Relaxed structures: P6/mmm HfB2(0001) on Fm-3m NbN(100)

8 cells of HfB2(0001) on 7 of NbN(100), with [11-20] along [011]; the film is strained by +0.4% and −0.6% in the plane and +0.3% along its normal. The learned potential PET-MAD placed the film on the substrate, for up to three pairs of terminations. DFT then relaxed up to 6 Å on each side of the interface, with the rest of the substrate held and the rest of the film rigid, and the same atoms of each slab alone.

The interface (64 B, 32 Hf, 42 N and 42 Nb atoms), relaxed in r2SCAN+rVV10:
180
Lattice="3.1143 0 0 0 21.8 0 0 0 40.32" pbc="T T F"
N 0.008 0.002 7.336
N 0.008 3.116 7.336
N 0.008 6.23 7.336
N 0.008 9.345 7.336
N 0.008 12.459 7.336
N 0.008 15.573 7.336
N 0.008 18.687 7.336
Nb 1.563 1.557 7.611
Nb 1.563 4.672 7.611
Nb 1.563 7.786 7.611
Nb 1.563 10.9 7.611
Nb 1.563 14.015 7.611
Nb 1.563 17.129 7.611
Nb 1.563 20.243 7.611
Nb 0.001 0.001 9.533
Nb 0.001 3.116 9.533
Nb 0.001 6.23 9.533
Nb 0.001 9.344 9.533
Nb 0.001 12.458 9.533
Nb 0.001 15.573 9.533
Nb 0.001 18.687 9.533
N 1.558 1.559 9.721
N 1.558 4.673 9.721
N 1.558 7.788 9.721
N 1.558 10.902 9.721
N 1.558 14.016 9.721
N 1.558 17.13 9.721
N 1.558 20.245 9.721
N 0 0 11.887
Nb 1.557 1.557 11.887
N 0 3.114 11.887
Nb 1.557 4.671 11.887
N 0 6.229 11.887
Nb 1.557 7.786 11.887
N 0 9.343 11.887
Nb 1.557 10.9 11.887
N 0 12.457 11.887
Nb 1.557 14.014 11.887
N 0 15.571 11.887
Nb 1.557 17.129 11.887
N 0 18.686 11.887
Nb 1.557 20.243 11.887
Nb 0.273 3.054 14.007
Nb 0.315 6.258 13.975
Nb 0.375 9.363 13.956
Nb 0.373 12.409 13.956
Nb 0.319 15.501 13.971
Nb 0.271 18.693 14.011
Nb 0.266 21.787 14.01
N 1.821 4.651 14.14
N 1.825 17.104 14.143
N 1.867 7.802 14.16
N 1.903 10.886 14.19
N 1.87 13.964 14.167
N 1.803 1.518 14.286
N 1.8 20.248 14.264
N 0.187 3.066 16.243
N 0.231 6.196 16.22
N 0.249 9.346 16.208
N 0.251 12.427 16.207
N 0.237 15.575 16.221
N 0.198 18.713 16.238
Nb 1.819 7.786 16.333
Nb 1.82 13.987 16.343
N 0.218 21.79 16.317
Nb 1.745 4.634 16.368
Nb 1.792 10.886 16.403
Nb 1.757 17.138 16.367
Nb 1.753 1.533 16.511
Nb 1.763 20.251 16.502
Nb 0.344 3.224 18.424
Nb 0.276 6.436 18.382
Nb 0.289 9.358 18.395
Nb 0.291 12.403 18.397
Nb 0.28 15.334 18.386
Nb 0.328 18.533 18.422
N 1.838 4.834 18.593
N 1.84 16.931 18.59
Nb 0.32 21.721 18.628
N 1.847 10.88 18.679
N 1.798 1.748 19.447
N 1.83 7.697 19.404
N 1.83 14.081 19.405
N 1.813 20.058 19.46
Hf 1.835 5.26 20.818
Hf 1.835 16.503 20.82
Hf 1.836 10.883 20.872
Hf 0.277 8.053 20.998
Hf 0.277 13.711 20.998
Hf 0.26 2.506 21.092
Hf 0.264 19.265 21.092
Hf 1.827 21.787 21.132
B 1.826 3.588 22.695
B 0.271 4.483 22.686
B 0.273 6.28 22.663
B 1.831 7.184 22.677
B 1.832 9.059 22.653
B 0.275 9.971 22.664
B 0.275 11.795 22.665
B 1.833 12.707 22.653
B 1.831 14.582 22.678
B 0.274 15.486 22.66
B 0.272 17.285 22.686
B 1.827 18.18 22.693
B 0.269 0.881 22.827
B 1.825 1.781 22.815
B 1.826 19.989 22.814
B 0.269 20.889 22.826
Hf 1.83 5.422 24.447
Hf 0.273 8.146 24.437
Hf 1.831 10.883 24.431
Hf 0.274 13.621 24.437
Hf 1.83 16.345 24.446
Hf 0.27 2.716 24.485
Hf 0.271 19.051 24.484
Hf 1.828 21.784 24.52
B 0.273 0.894 26.191
B 1.829 1.798 26.19
B 1.83 3.619 26.191
B 0.272 4.523 26.19
B 0.273 6.344 26.191
B 1.829 7.248 26.19
B 1.83 9.069 26.191
B 0.272 9.973 26.19
B 0.273 11.794 26.191
B 1.829 12.698 26.19
B 1.83 14.519 26.191
B 0.272 15.423 26.19
B 0.273 17.244 26.191
B 1.829 18.148 26.19
B 1.83 19.969 26.191
B 0.272 20.873 26.19
Hf 0.272 2.708 27.934
Hf 1.829 5.434 27.934
Hf 0.272 8.159 27.934
Hf 1.829 10.883 27.934
Hf 0.272 13.608 27.934
Hf 1.829 16.334 27.934
Hf 0.272 19.058 27.934
Hf 1.829 21.783 27.934
B 0.273 0.891 29.654
B 1.83 1.797 29.654
B 1.83 3.616 29.654
B 0.273 4.522 29.654
B 0.273 6.341 29.654
B 1.83 7.247 29.654
B 1.83 9.066 29.654
B 0.273 9.972 29.654
B 0.273 11.791 29.654
B 1.83 12.697 29.654
B 1.83 14.516 29.654
B 0.273 15.422 29.654
B 0.273 17.241 29.654
B 1.83 18.147 29.654
B 1.83 19.966 29.654
B 0.273 20.872 29.654
Hf 0.272 2.707 31.402
Hf 1.829 5.432 31.402
Hf 0.272 8.157 31.402
Hf 1.829 10.882 31.402
Hf 0.272 13.607 31.402
Hf 1.829 16.332 31.402
Hf 0.272 19.057 31.402
Hf 1.829 21.782 31.402
B 0.274 0.891 33.009
B 1.833 1.795 33.007
B 1.831 3.616 33.009
B 0.276 4.52 33.007
B 0.274 6.341 33.009
B 1.833 7.245 33.007
B 1.831 9.066 33.009
B 0.276 9.97 33.007
B 0.274 11.791 33.009
B 1.833 12.695 33.007
B 1.831 14.516 33.009
B 0.276 15.42 33.007
B 0.274 17.241 33.009
B 1.833 18.145 33.007
B 1.831 19.966 33.009
B 0.276 20.87 33.007

The strained slab of P6/mmm HfB2(0001) alone (64 B and 32 Hf atoms), relaxed in r2SCAN+rVV10:
96
Lattice="3.1143 0 0 0 21.8 0 0 0 25.6" pbc="T T F"
Hf 0.263 2.716 6.809
Hf 1.82 5.441 6.809
Hf 0.263 8.166 6.809
Hf 1.82 10.891 6.809
Hf 0.263 13.616 6.809
Hf 1.82 16.341 6.809
Hf 0.263 19.066 6.809
Hf 1.82 21.791 6.809
B 0.263 0.901 8.492
B 1.82 1.806 8.492
B 1.82 3.626 8.492
B 0.263 4.53 8.492
B 0.263 6.351 8.492
B 1.82 7.255 8.492
B 1.82 9.076 8.492
B 0.263 9.98 8.492
B 0.263 11.801 8.492
B 1.82 12.706 8.492
B 1.82 14.526 8.492
B 0.263 15.43 8.492
B 0.263 17.251 8.492
B 1.82 18.155 8.492
B 1.82 19.976 8.492
B 0.263 20.88 8.492
Hf 0.263 2.716 10.234
Hf 1.82 5.441 10.234
Hf 0.263 8.166 10.234
Hf 1.82 10.891 10.234
Hf 0.263 13.616 10.234
Hf 1.82 16.341 10.234
Hf 0.263 19.066 10.234
Hf 1.82 21.791 10.234
B 0.263 0.901 11.97
B 1.819 1.806 11.97
B 1.82 3.626 11.97
B 0.262 4.531 11.97
B 0.263 6.351 11.97
B 1.819 7.256 11.97
B 1.82 9.076 11.97
B 0.262 9.981 11.97
B 0.263 11.801 11.97
B 1.819 12.706 11.97
B 1.82 14.526 11.97
B 0.262 15.431 11.97
B 0.263 17.251 11.97
B 1.819 18.156 11.97
B 1.82 19.976 11.97
B 0.262 20.881 11.97
Hf 0.263 2.716 13.713
Hf 1.82 5.441 13.713
Hf 0.263 8.166 13.713
Hf 1.82 10.891 13.713
Hf 0.263 13.616 13.713
Hf 1.82 16.341 13.713
Hf 0.263 19.066 13.713
Hf 1.82 21.791 13.713
B 0.263 0.898 15.434
B 1.82 1.804 15.433
B 1.82 3.623 15.434
B 0.263 4.529 15.433
B 0.263 6.348 15.434
B 1.82 7.254 15.433
B 1.82 9.073 15.434
B 0.263 9.979 15.433
B 0.263 11.798 15.434
B 1.82 12.704 15.433
B 1.82 14.523 15.434
B 0.263 15.429 15.433
B 0.263 17.248 15.434
B 1.82 18.154 15.433
B 1.82 19.973 15.434
B 0.263 20.879 15.433
Hf 0.262 2.714 17.182
Hf 1.819 5.439 17.182
Hf 0.262 8.164 17.182
Hf 1.819 10.889 17.182
Hf 0.262 13.614 17.182
Hf 1.819 16.339 17.182
Hf 0.262 19.064 17.182
Hf 1.819 21.789 17.182
B 0.264 0.898 18.788
B 1.823 1.802 18.786
B 1.821 3.623 18.788
B 0.266 4.527 18.786
B 0.264 6.348 18.788
B 1.823 7.253 18.786
B 1.821 9.073 18.788
B 0.266 9.977 18.786
B 0.264 11.798 18.788
B 1.823 12.702 18.786
B 1.821 14.523 18.788
B 0.266 15.427 18.786
B 0.264 17.248 18.788
B 1.823 18.152 18.786
B 1.821 19.973 18.788
B 0.266 20.877 18.786

The interface (64 B, 32 Hf, 42 N and 42 Nb atoms), relaxed in r2SCAN+rVV10:
180
Lattice="3.1143 0 0 0 21.8 0 0 0 40.32" pbc="T T F"
N 0.008 0.002 7.323
N 0.008 3.116 7.323
N 0.008 6.23 7.323
N 0.008 9.345 7.323
N 0.008 12.459 7.323
N 0.008 15.573 7.323
N 0.008 18.687 7.323
Nb 1.563 1.557 7.598
Nb 1.563 4.672 7.598
Nb 1.563 7.786 7.598
Nb 1.563 10.9 7.598
Nb 1.563 14.015 7.598
Nb 1.563 17.129 7.598
Nb 1.563 20.243 7.598
Nb 0.001 0.001 9.521
Nb 0.001 3.116 9.521
Nb 0.001 6.23 9.521
Nb 0.001 9.344 9.521
Nb 0.001 12.458 9.521
Nb 0.001 15.573 9.521
Nb 0.001 18.687 9.521
N 1.558 1.559 9.709
N 1.558 4.673 9.709
N 1.558 7.788 9.709
N 1.558 10.902 9.709
N 1.558 14.016 9.709
N 1.558 17.13 9.709
N 1.558 20.245 9.709
N 0 0 11.874
Nb 1.557 1.557 11.874
N 0 3.114 11.874
Nb 1.557 4.671 11.874
N 0 6.229 11.874
Nb 1.557 7.786 11.874
N 0 9.343 11.874
Nb 1.557 10.9 11.874
N 0 12.457 11.874
Nb 1.557 14.014 11.874
N 0 15.571 11.874
Nb 1.557 17.129 11.874
N 0 18.686 11.874
Nb 1.557 20.243 11.874
Nb 0.004 0.046 14.013
Nb 0.004 2.998 14.032
N 1.559 4.625 14.006
N 1.555 7.842 13.995
N 1.551 10.92 13.996
Nb 3.105 12.519 14.015
N 1.554 17.161 13.997
Nb 3.113 18.788 14.041
N 1.56 1.519 14.147
Nb 0.001 6.24 14.131
N 1.55 14.067 14.056
N 1.558 20.321 14.131
Nb 3.11 9.395 14.276
Nb 3.109 15.595 14.264
N 3.114 0.027 16.217
N 3.113 3.167 16.244
Nb 1.554 4.77 16.228
Nb 1.559 10.826 16.201
Nb 1.557 7.766 16.293
N 0 12.491 16.256
Nb 1.559 14.12 16.279
Nb 1.557 17.048 16.258
N 3.114 18.665 16.252
Nb 1.556 1.6 16.427
N 3.113 6.257 16.429
Nb 1.556 20.236 16.414
N 0.001 9.296 16.52
N 0.001 15.588 16.573
N 1.557 4.7 18.308
N 1.557 10.99 18.284
N 1.557 17.182 18.336
N 1.557 7.726 18.431
N 1.558 14.027 18.423
N 1.557 1.446 18.462
Nb 0.001 3.025 18.479
Nb 3.114 18.86 18.491
N 1.557 20.424 18.452
Nb 0 9.461 18.794
Nb 3.114 12.448 18.866
Nb 0 6.159 19.038
Nb 0 15.709 19.015
Nb 0 0.03 19.318
B 0 1.843 20.921
B 0 3.686 20.895
B 1.557 9.958 20.872
B 1.557 11.88 20.892
B 1.557 15.454 20.935
B 0 18.17 20.895
B 0 20.013 20.916
B 1.557 4.582 20.981
B 1.557 6.392 20.955
B 0 7.309 21.005
B 0 9.073 21.037
B 0 14.531 20.977
B 1.557 17.269 20.978
B 1.557 20.94 21.049
B 1.557 0.918 21.051
B 0 12.767 21.062
Hf 0 0.025 22.73
Hf 1.557 2.751 22.663
Hf 0 5.46 22.684
Hf 1.557 8.195 22.711
Hf 0 10.919 22.654
Hf 1.557 13.653 22.714
Hf 0 16.387 22.675
Hf 1.557 19.099 22.661
B 1.557 0.938 24.423
B 0 1.845 24.416
B 0 3.659 24.41
B 1.557 4.562 24.414
B 1.557 6.377 24.414
B 0 7.287 24.424
B 0 9.11 24.421
B 1.557 10.016 24.403
B 1.557 11.832 24.403
B 0 12.737 24.421
B 0 14.562 24.423
B 1.557 15.472 24.412
B 1.557 17.286 24.411
B 0 18.188 24.408
B 0 20.003 24.415
B 1.557 20.911 24.423
Hf 0 0.024 26.143
Hf 1.557 2.749 26.143
Hf 0 5.474 26.143
Hf 1.557 8.199 26.143
Hf 0 10.924 26.143
Hf 1.557 13.649 26.143
Hf 0 16.374 26.143
Hf 1.557 19.099 26.143
B 1.558 0.934 27.886
B 3.114 1.839 27.886
B 0 3.659 27.886
B 1.557 4.564 27.886
B 1.558 6.384 27.886
B 3.114 7.289 27.886
B 0 9.109 27.886
B 1.557 10.014 27.886
B 1.558 11.834 27.886
B 3.114 12.739 27.886
B 0 14.559 27.886
B 1.557 15.464 27.886
B 1.558 17.284 27.886
B 3.114 18.189 27.886
B 0 20.009 27.886
B 1.557 20.914 27.886
Hf 3.113 0.024 29.623
Hf 1.556 2.749 29.623
Hf 3.113 5.474 29.623
Hf 1.556 8.199 29.623
Hf 3.113 10.924 29.623
Hf 1.556 13.649 29.623
Hf 3.113 16.374 29.623
Hf 1.556 19.099 29.623
B 1.555 0.932 31.329
B 3.112 1.838 31.329
B 3.112 3.657 31.329
B 1.555 4.563 31.329
B 1.555 6.382 31.329
B 3.112 7.288 31.329
B 3.112 9.107 31.329
B 1.555 10.013 31.329
B 1.555 11.832 31.329
B 3.112 12.738 31.329
B 3.112 14.557 31.329
B 1.555 15.463 31.329
B 1.555 17.282 31.329
B 3.112 18.188 31.329
B 3.112 20.007 31.329
B 1.555 20.913 31.329
Hf 3.113 0.025 33.041
Hf 1.556 2.75 33.041
Hf 3.113 5.475 33.041
Hf 1.556 8.2 33.041
Hf 3.113 10.925 33.041
Hf 1.556 13.65 33.041
Hf 3.113 16.375 33.041
Hf 1.556 19.1 33.041

The strained slab of P6/mmm HfB2(0001) alone (64 B and 32 Hf atoms), relaxed in r2SCAN+rVV10:
96
Lattice="3.1143 0 0 0 21.8 0 0 0 25.6" pbc="T T F"
B 1.559 0.951 6.755
B 0.002 1.844 6.755
B 0.002 3.676 6.755
B 1.559 4.569 6.755
B 1.559 6.401 6.755
B 0.002 7.294 6.755
B 0.002 9.126 6.755
B 1.559 10.019 6.755
B 1.559 11.851 6.755
B 0.002 12.744 6.755
B 0.002 14.576 6.755
B 1.559 15.469 6.755
B 1.559 17.301 6.755
B 0.002 18.194 6.755
B 0.002 20.026 6.755
B 1.559 20.919 6.755
Hf 0.002 0.035 8.376
Hf 1.559 2.76 8.376
Hf 0.002 5.485 8.376
Hf 1.559 8.21 8.376
Hf 0.002 10.935 8.376
Hf 1.559 13.66 8.376
Hf 0.002 16.385 8.376
Hf 1.559 19.11 8.376
B 1.559 0.946 10.147
B 0.002 1.85 10.147
B 0.002 3.671 10.147
B 1.559 4.575 10.147
B 1.559 6.396 10.147
B 0.002 7.3 10.147
B 0.002 9.121 10.147
B 1.559 10.025 10.147
B 1.559 11.846 10.147
B 0.002 12.75 10.147
B 0.002 14.571 10.147
B 1.559 15.475 10.147
B 1.559 17.296 10.147
B 0.002 18.2 10.147
B 0.002 20.021 10.147
B 1.559 20.925 10.147
Hf 0.002 0.035 11.889
Hf 1.559 2.76 11.889
Hf 0.002 5.485 11.889
Hf 1.559 8.21 11.889
Hf 0.002 10.935 11.889
Hf 1.559 13.66 11.889
Hf 0.002 16.385 11.889
Hf 1.559 19.11 11.889
B 1.559 0.946 13.632
B 0.001 1.85 13.632
B 0.002 3.671 13.632
B 1.558 4.575 13.632
B 1.559 6.396 13.632
B 0.001 7.3 13.632
B 0.002 9.121 13.632
B 1.558 10.025 13.632
B 1.559 11.846 13.632
B 0.001 12.75 13.632
B 0.002 14.571 13.632
B 1.558 15.475 13.632
B 1.559 17.296 13.632
B 0.001 18.2 13.632
B 0.002 20.021 13.632
B 1.558 20.925 13.632
Hf 0 0.035 15.369
Hf 1.557 2.76 15.369
Hf 0 5.485 15.369
Hf 1.557 8.21 15.369
Hf 0 10.935 15.369
Hf 1.557 13.66 15.369
Hf 0 16.385 15.369
Hf 1.557 19.11 15.369
B 1.557 0.943 17.075
B 3.114 1.849 17.075
B 0 3.668 17.075
B 1.557 4.574 17.075
B 1.557 6.393 17.075
B 3.114 7.299 17.075
B 0 9.118 17.075
B 1.557 10.024 17.075
B 1.557 11.843 17.075
B 3.114 12.749 17.075
B 0 14.568 17.075
B 1.557 15.474 17.075
B 1.557 17.293 17.075
B 3.114 18.199 17.075
B 0 20.018 17.075
B 1.557 20.924 17.075
Hf 0 0.036 18.787
Hf 1.557 2.761 18.787
Hf 0 5.486 18.787
Hf 1.557 8.211 18.787
Hf 0 10.936 18.787
Hf 1.557 13.661 18.787
Hf 0 16.386 18.787
Hf 1.557 19.111 18.787
